Relaxed structures from a DFT study of W at the Σ5 (210)[001] symmetric tilt grain boundary in bcc Mo

They can include metastable forms and reference structures, such as a clean host or a free molecule. Learned potentials proposed many of the starting structures, and made any amorphous part.

A slab (Mo145W), relaxed in r2SCAN with the first 21 atoms held:
146
Lattice="12.6031 0 0 0 7.0453 0 0 0 38.36" pbc="T T F"
Mo 2.376 6.385 17.696
Mo 5.518 6.445 17.735
Mo 8.611 6.407 17.716
Mo 11.773 6.369 17.674
Mo 0.765 4.234 18.107
Mo 3.894 4.19 18.112
Mo 7.087 4.167 18.13
Mo 10.257 4.192 18.113
Mo 11.947 1.785 18.876
Mo 1.913 1.766 19.008
Mo 9.458 1.677 19.153
Mo 4.397 1.759 19.28
Mo 6.964 1.787 19.431
Mo 2.398 4.194 20.187
Mo 5.528 4.236 20.19
Mo 8.638 4.195 20.188
Mo 11.805 4.174 20.171
Mo 0.776 6.447 20.563
Mo 3.915 6.391 20.597
Mo 7.118 6.372 20.633
Mo 10.282 6.41 20.575
Mo 5.484 4.872 6.503
Mo 8.653 4.869 6.499
Mo 0.77 2.7 7.14
Mo 3.975 2.873 7.115
Mo 7.07 2.879 7.061
Mo 10.164 2.876 7.111
Mo 2.331 0.8 7.704
Mo 5.488 0.795 7.723
Mo 8.653 0.794 7.719
Mo 11.812 0.802 7.701
Mo 7.07 5.646 8.322
Mo 3.935 5.665 8.336
Mo 10.205 5.667 8.332
Mo 0.769 5.757 8.421
Mo 2.343 3.56 9.05
Mo 11.798 3.562 9.045
Mo 5.496 3.538 9.122
Mo 8.644 3.537 9.118
Mo 0.769 1.435 9.795
Mo 3.906 1.423 9.779
Mo 7.069 1.405 9.783
Mo 10.234 1.424 9.773
Mo 2.333 6.356 10.46
Mo 5.481 6.357 10.504
Mo 8.658 6.357 10.499
Mo 11.808 6.357 10.456
Mo 0.769 4.247 11.178
Mo 3.913 4.255 11.19
Mo 7.069 4.257 11.217
Mo 10.226 4.255 11.181
Mo 2.348 2.135 11.892
Mo 5.499 2.135 11.916
Mo 8.638 2.134 11.911
Mo 11.793 2.134 11.887
Mo 0.772 0.023 12.576
Mo 3.928 0.027 12.604
Mo 7.067 0.032 12.629
Mo 10.21 0.026 12.591
Mo 2.348 4.969 13.306
Mo 5.497 4.959 13.33
Mo 8.639 4.96 13.323
Mo 11.794 4.969 13.297
Mo 0.769 2.861 13.961
Mo 3.922 2.859 13.999
Mo 7.068 2.855 14.027
Mo 10.215 2.861 13.979
Mo 2.352 0.717 14.714
Mo 5.497 0.715 14.737
Mo 8.634 0.712 14.725
Mo 11.793 0.716 14.7
Mo 0.77 5.678 15.412
Mo 3.924 5.684 15.442
Mo 10.215 5.678 15.428
Mo 7.066 5.688 15.471
Mo 5.486 3.548 16.111
Mo 8.66 3.549 16.103
Mo 2.324 3.558 16.085
Mo 11.808 3.553 16.071
Mo 0.764 1.408 16.666
Mo 10.239 1.413 16.7
Mo 3.875 1.423 16.77
Mo 7.083 1.434 16.865
Mo 11.809 1.436 21.443
Mo 2.419 1.423 21.523
Mo 5.53 1.41 21.633
Mo 8.657 1.415 21.605
Mo 0.804 3.544 22.18
Mo 3.969 3.558 22.212
Mo 7.09 3.551 22.226
Mo 10.236 3.553 22.195
Mo 11.831 5.688 22.835
Mo 2.37 5.684 22.859
Mo 5.523 5.678 22.887
Mo 8.682 5.68 22.876
Mo 0.798 0.713 23.564
Mo 3.942 0.714 23.581
Mo 7.104 0.716 23.603
Mo 10.265 0.712 23.568
Mo 2.373 2.857 24.296
Mo 5.526 2.865 24.34
Mo 8.683 2.861 24.326
Mo 11.832 2.856 24.278
Mo 0.799 4.95 24.959
Mo 3.945 4.967 24.991
Mo 7.105 4.965 24.99
Mo 10.261 4.962 24.98
Mo 2.368 0.031 25.695
Mo 5.525 0.029 25.721
Mo 8.687 0.027 25.713
Mo 11.836 0.031 25.68
Mo 0.801 2.138 26.387
Mo 3.945 2.126 26.4
Mo 7.106 2.135 26.417
Mo 10.262 2.125 26.394
Mo 2.376 4.257 27.099
Mo 5.532 4.258 27.122
Mo 8.678 4.257 27.115
Mo 11.831 4.255 27.092
Mo 7.106 6.347 27.823
Mo 0.801 6.351 27.77
Mo 3.961 6.355 27.828
Mo 10.247 6.353 27.82
Mo 2.38 1.411 28.536
Mo 5.539 1.429 28.535
Mo 8.673 1.428 28.529
Mo 11.828 1.41 28.531
Mo 0.803 3.537 29.182
Mo 3.958 3.531 29.198
Mo 10.252 3.531 29.193
W 7.105 3.572 29.243
Mo 2.383 5.66 29.97
Mo 5.534 5.698 29.957
Mo 8.677 5.697 29.953
Mo 11.826 5.659 29.967
Mo 0.803 0.775 30.572
Mo 3.974 0.809 30.609
Mo 7.105 0.781 30.573
Mo 10.236 0.809 30.603
Mo 5.481 2.876 31.202
Mo 8.731 2.875 31.199
Mo 2.357 2.889 31.27
Mo 11.852 2.887 31.268
Mo 3.91 4.901 31.8
Mo 10.3 4.902 31.796
Mo 0.801 4.783 31.853

A slab (Mo145W), relaxed in r2SCAN with the first 21 atoms held:
146
Lattice="12.6031 0 0 0 7.0453 0 0 0 38.36" pbc="T T F"
Mo 2.376 6.385 17.696
Mo 5.518 6.445 17.735
Mo 8.611 6.407 17.716
Mo 11.773 6.369 17.674
Mo 0.765 4.234 18.107
Mo 3.894 4.19 18.112
Mo 7.087 4.167 18.13
Mo 10.257 4.192 18.113
Mo 11.947 1.785 18.876
Mo 1.913 1.766 19.008
Mo 9.458 1.677 19.153
Mo 4.397 1.759 19.28
Mo 6.964 1.787 19.431
Mo 2.398 4.194 20.187
Mo 5.528 4.236 20.19
Mo 8.638 4.195 20.188
Mo 11.805 4.174 20.171
Mo 0.776 6.447 20.563
Mo 3.915 6.391 20.597
Mo 7.118 6.372 20.633
Mo 10.282 6.41 20.575
Mo 5.481 4.86 6.501
Mo 8.65 4.857 6.497
Mo 0.767 2.689 7.139
Mo 3.971 2.862 7.113
Mo 7.067 2.866 7.061
Mo 10.162 2.864 7.109
Mo 2.328 0.789 7.703
Mo 5.485 0.783 7.721
Mo 8.649 0.782 7.717
Mo 11.809 0.79 7.7
Mo 7.066 5.635 8.32
Mo 3.933 5.654 8.335
Mo 10.202 5.656 8.33
Mo 0.767 5.747 8.42
Mo 2.34 3.55 9.048
Mo 11.796 3.551 9.044
Mo 5.493 3.527 9.12
Mo 8.641 3.526 9.116
Mo 0.767 1.425 9.794
Mo 3.904 1.413 9.778
Mo 7.067 1.395 9.782
Mo 10.232 1.414 9.771
Mo 2.331 6.346 10.46
Mo 5.479 6.347 10.503
Mo 8.655 6.347 10.497
Mo 11.806 6.347 10.455
Mo 0.767 4.237 11.176
Mo 3.911 4.245 11.189
Mo 7.066 4.248 11.216
Mo 10.224 4.246 11.18
Mo 2.346 2.126 11.891
Mo 5.497 2.126 11.915
Mo 8.636 2.125 11.91
Mo 11.791 2.125 11.886
Mo 0.77 0.015 12.575
Mo 3.926 0.019 12.603
Mo 7.065 0.024 12.628
Mo 10.208 0.018 12.59
Mo 2.346 4.962 13.306
Mo 5.496 4.952 13.329
Mo 8.637 4.953 13.322
Mo 11.792 4.962 13.296
Mo 7.066 2.848 14.027
Mo 0.768 2.855 13.96
Mo 3.92 2.853 13.999
Mo 10.214 2.854 13.978
Mo 2.351 0.711 14.714
Mo 5.495 0.709 14.736
Mo 8.633 0.706 14.724
Mo 11.792 0.711 14.699
Mo 0.769 5.674 15.411
Mo 3.923 5.68 15.441
Mo 10.214 5.673 15.427
Mo 7.065 5.684 15.47
Mo 5.485 3.543 16.111
Mo 8.659 3.545 16.103
Mo 11.808 3.549 16.071
Mo 2.324 3.554 16.086
Mo 0.764 1.405 16.666
Mo 10.239 1.41 16.7
Mo 3.874 1.42 16.77
Mo 7.082 1.431 16.866
Mo 11.808 1.435 21.444
Mo 2.418 1.422 21.524
Mo 5.529 1.409 21.633
Mo 8.656 1.414 21.605
Mo 0.803 3.542 22.18
Mo 7.089 3.549 22.226
Mo 3.968 3.556 22.212
Mo 10.235 3.55 22.195
Mo 11.83 5.686 22.836
Mo 2.369 5.681 22.859
Mo 5.522 5.676 22.887
Mo 8.681 5.677 22.876
Mo 0.796 0.71 23.565
Mo 3.94 0.711 23.582
Mo 7.103 0.713 23.604
Mo 10.264 0.709 23.569
Mo 2.371 2.854 24.297
Mo 5.524 2.862 24.341
Mo 8.681 2.858 24.326
Mo 11.83 2.853 24.279
Mo 0.796 4.947 24.959
Mo 3.944 4.963 24.991
Mo 7.103 4.961 24.993
Mo 10.258 4.958 24.98
Mo 2.366 0.027 25.696
Mo 5.523 0.024 25.721
Mo 8.684 0.023 25.714
Mo 11.833 0.027 25.681
Mo 0.798 2.132 26.39
Mo 3.945 2.121 26.401
Mo 7.103 2.13 26.417
Mo 10.258 2.121 26.395
Mo 2.374 4.253 27.1
Mo 5.532 4.252 27.124
Mo 8.674 4.251 27.118
Mo 11.827 4.251 27.092
Mo 0.798 6.344 27.773
Mo 3.962 6.35 27.83
Mo 7.103 6.344 27.823
Mo 10.242 6.348 27.822
Mo 2.38 1.405 28.537
Mo 5.538 1.423 28.535
Mo 8.668 1.422 28.53
Mo 11.823 1.404 28.532
W 0.801 3.531 29.187
Mo 3.952 3.524 29.199
Mo 10.252 3.524 29.194
Mo 7.103 3.568 29.246
Mo 2.383 5.654 29.973
Mo 5.532 5.697 29.958
Mo 8.674 5.696 29.954
Mo 11.822 5.652 29.969
Mo 0.801 0.77 30.575
Mo 3.971 0.802 30.611
Mo 7.103 0.764 30.573
Mo 10.234 0.801 30.606
Mo 5.477 2.874 31.192
Mo 8.729 2.873 31.19
Mo 2.357 2.882 31.277
Mo 11.848 2.88 31.274
Mo 3.917 4.89 31.804
Mo 10.289 4.891 31.8
Mo 0.799 4.78 31.855
